Relaxed structures from a DFT study of cyclo[C(CHC)CHCHCHCH] adsorbed on Ru(0001)

They can include metastable forms and reference structures, such as a clean host or a free molecule. Learned potentials proposed many of the starting structures, and made any amorphous part.

A slab (C7H5Ru64), relaxed in rev-vdW-DF2 with the first 32 atoms held:
76
Lattice="10.8425 0 0 -5.4212 9.3898 0 0 0 22.5" pbc="T T F"
Ru 0 1.565 6
Ru 2.711 1.565 6
Ru 5.421 1.565 6
Ru 8.132 1.565 6
Ru -1.355 3.912 6
Ru 1.355 3.912 6
Ru 4.066 3.912 6
Ru 6.777 3.912 6
Ru -2.711 6.26 6
Ru 0 6.26 6
Ru 2.711 6.26 6
Ru 5.421 6.26 6
Ru -4.066 8.607 6
Ru -1.355 8.607 6
Ru 1.355 8.607 6
Ru 4.066 8.607 6
Ru 1.355 0.783 8.138
Ru 4.066 0.783 8.138
Ru 6.777 0.783 8.138
Ru 9.487 0.783 8.138
Ru 0 3.13 8.138
Ru 2.711 3.13 8.138
Ru 5.421 3.13 8.138
Ru 8.132 3.13 8.138
Ru -1.355 5.477 8.138
Ru 1.355 5.477 8.138
Ru 4.066 5.477 8.138
Ru 6.777 5.477 8.138
Ru -2.711 7.825 8.138
Ru 0 7.825 8.138
Ru 2.711 7.825 8.138
Ru 5.421 7.825 8.138
Ru 2.719 6.242 10.239
Ru 1.362 8.619 10.244
Ru 2.725 1.543 10.281
Ru 0.008 1.558 10.274
Ru 5.421 1.57 10.266
Ru 8.143 1.561 10.267
Ru -1.352 3.907 10.274
Ru 1.374 3.906 10.272
Ru 4.065 3.916 10.286
Ru 6.782 3.906 10.269
Ru 0.014 6.237 10.267
Ru 5.411 6.25 10.278
Ru -2.705 6.254 10.267
Ru -4.053 8.603 10.271
Ru -1.363 8.614 10.259
Ru 4.083 8.607 10.255
Ru 1.341 0.769 12.329
Ru 9.533 0.796 12.32
Ru 0.008 3.136 12.333
Ru 2.712 3.08 12.334
Ru 8.145 3.149 12.325
Ru 5.411 3.18 12.335
Ru -1.351 5.442 12.322
Ru 6.75 5.475 12.337
Ru -2.743 7.795 12.318
Ru -0.028 7.805 12.306
Ru 5.464 7.846 12.326
Ru 2.73 7.867 12.322
Ru 4.098 0.755 12.417
Ru 6.804 0.807 12.381
Ru 1.29 5.42 12.406
Ru 4.102 5.453 12.453
C 2.642 6.254 13.637
C 2.567 7.455 14.44
C -0.022 7.951 14.442
C 1.388 8.319 14.45
C 6.882 0.398 14.529
C -0.817 9.196 14.496
C 5.529 0.91 14.562
H 5.263 1.904 14.92
H -0.366 7.019 14.894
H -1.809 9.228 14.948
H 7.735 0.923 14.961
H 3.424 7.766 15.048

A slab (C7H5Ru64), relaxed in rev-vdW-DF2 with the first 32 atoms held:
76
Lattice="10.8425 0 0 -5.4212 9.3898 0 0 0 22.5" pbc="T T F"
Ru 0 1.565 6
Ru 2.711 1.565 6
Ru 5.421 1.565 6
Ru 8.132 1.565 6
Ru -1.355 3.912 6
Ru 1.355 3.912 6
Ru 4.066 3.912 6
Ru 6.777 3.912 6
Ru -2.711 6.26 6
Ru 0 6.26 6
Ru 2.711 6.26 6
Ru 5.421 6.26 6
Ru -4.066 8.607 6
Ru -1.355 8.607 6
Ru 1.355 8.607 6
Ru 4.066 8.607 6
Ru 1.355 0.783 8.138
Ru 4.066 0.783 8.138
Ru 6.777 0.783 8.138
Ru 9.487 0.783 8.138
Ru 0 3.13 8.138
Ru 2.711 3.13 8.138
Ru 5.421 3.13 8.138
Ru 8.132 3.13 8.138
Ru -1.355 5.477 8.138
Ru 1.355 5.477 8.138
Ru 4.066 5.477 8.138
Ru 6.777 5.477 8.138
Ru -2.711 7.825 8.138
Ru 0 7.825 8.138
Ru 2.711 7.825 8.138
Ru 5.421 7.825 8.138
Ru 4.07 3.894 10.241
Ru 5.423 6.272 10.245
Ru 0.008 1.56 10.268
Ru 2.717 1.571 10.284
Ru 5.41 1.556 10.273
Ru 8.14 1.561 10.274
Ru -1.345 3.907 10.268
Ru 1.376 3.897 10.279
Ru 6.773 3.892 10.266
Ru -2.694 6.264 10.257
Ru -0.003 6.258 10.272
Ru 2.704 6.258 10.255
Ru -4.053 8.616 10.266
Ru -1.358 8.586 10.28
Ru 1.36 8.598 10.275
Ru 4.063 8.603 10.267
Ru 4.064 0.733 12.333
Ru 1.375 0.833 12.34
Ru 6.773 0.789 12.33
Ru 9.477 0.803 12.323
Ru 0.029 3.127 12.341
Ru 8.131 3.095 12.322
Ru -1.32 5.451 12.317
Ru 1.318 5.496 12.323
Ru 4.054 5.518 12.323
Ru 6.809 5.46 12.304
Ru 0.017 7.813 12.331
Ru 2.669 7.836 12.321
Ru 5.489 3.076 12.404
Ru -2.737 7.793 12.415
Ru 5.397 7.852 12.376
Ru 2.677 3.104 12.458
C 4.143 3.905 13.641
C 4.214 5.107 14.441
C 6.803 5.629 14.44
C 5.388 5.98 14.447
C -3.259 6.886 14.498
C 5.299 7.449 14.528
C -4.199 7.976 14.565
H 7.157 4.703 14.896
H -3.946 8.976 14.917
H 3.357 5.416 15.05
H -2.272 6.93 14.962
H 4.435 7.965 14.951

A slab (C7H5Ru64), relaxed in rev-vdW-DF2 with the first 32 atoms held:
76
Lattice="10.8425 0 0 -5.4212 9.3898 0 0 0 22.5" pbc="T T F"
Ru 0 1.565 6
Ru 2.711 1.565 6
Ru 5.421 1.565 6
Ru 8.132 1.565 6
Ru -1.355 3.912 6
Ru 1.355 3.912 6
Ru 4.066 3.912 6
Ru 6.777 3.912 6
Ru -2.711 6.26 6
Ru 0 6.26 6
Ru 2.711 6.26 6
Ru 5.421 6.26 6
Ru -4.066 8.607 6
Ru -1.355 8.607 6
Ru 1.355 8.607 6
Ru 4.066 8.607 6
Ru 1.355 0.783 8.138
Ru 4.066 0.783 8.138
Ru 6.777 0.783 8.138
Ru 9.487 0.783 8.138
Ru 0 3.13 8.138
Ru 2.711 3.13 8.138
Ru 5.421 3.13 8.138
Ru 8.132 3.13 8.138
Ru -1.355 5.477 8.138
Ru 1.355 5.477 8.138
Ru 4.066 5.477 8.138
Ru 6.777 5.477 8.138
Ru -2.711 7.825 8.138
Ru 0 7.825 8.138
Ru 2.711 7.825 8.138
Ru 5.421 7.825 8.138
Ru -1.339 3.929 10.231
Ru 4.048 3.923 10.245
Ru 6.797 3.899 10.242
Ru 5.432 1.546 10.269
Ru 0.001 1.564 10.265
Ru 2.713 1.56 10.277
Ru 8.136 1.562 10.297
Ru 1.36 3.903 10.269
Ru -2.696 6.257 10.257
Ru 0.009 6.258 10.283
Ru 2.718 6.265 10.271
Ru 5.421 6.265 10.251
Ru -4.075 8.602 10.271
Ru -1.344 8.605 10.283
Ru 1.354 8.608 10.262
Ru 4.069 8.599 10.267
Ru 4.03 0.748 12.335
Ru 1.352 0.794 12.333
Ru 9.517 0.768 12.335
Ru -0.022 3.131 12.334
Ru 2.671 3.101 12.32
Ru 5.364 3.108 12.314
Ru -1.325 5.483 12.32
Ru 1.337 5.466 12.327
Ru 6.821 5.487 12.308
Ru 0.006 7.83 12.335
Ru -2.686 7.851 12.313
Ru 2.678 7.876 12.328
Ru 8.173 3.087 12.413
Ru 4.047 5.458 12.355
Ru 5.432 7.787 12.439
Ru 6.795 0.825 12.482
C 6.794 2.505 13.735
C 5.654 4.677 14.447
C 6.727 5.657 14.445
C 5.768 3.21 14.454
C 4.38 5.408 14.51
C 6.113 7.001 14.532
C 4.693 6.835 14.58
H 7.703 5.43 14.879
H 3.486 4.981 14.97
H 4 7.581 14.968
H -4.209 7.854 14.969
H 5.052 2.662 15.078
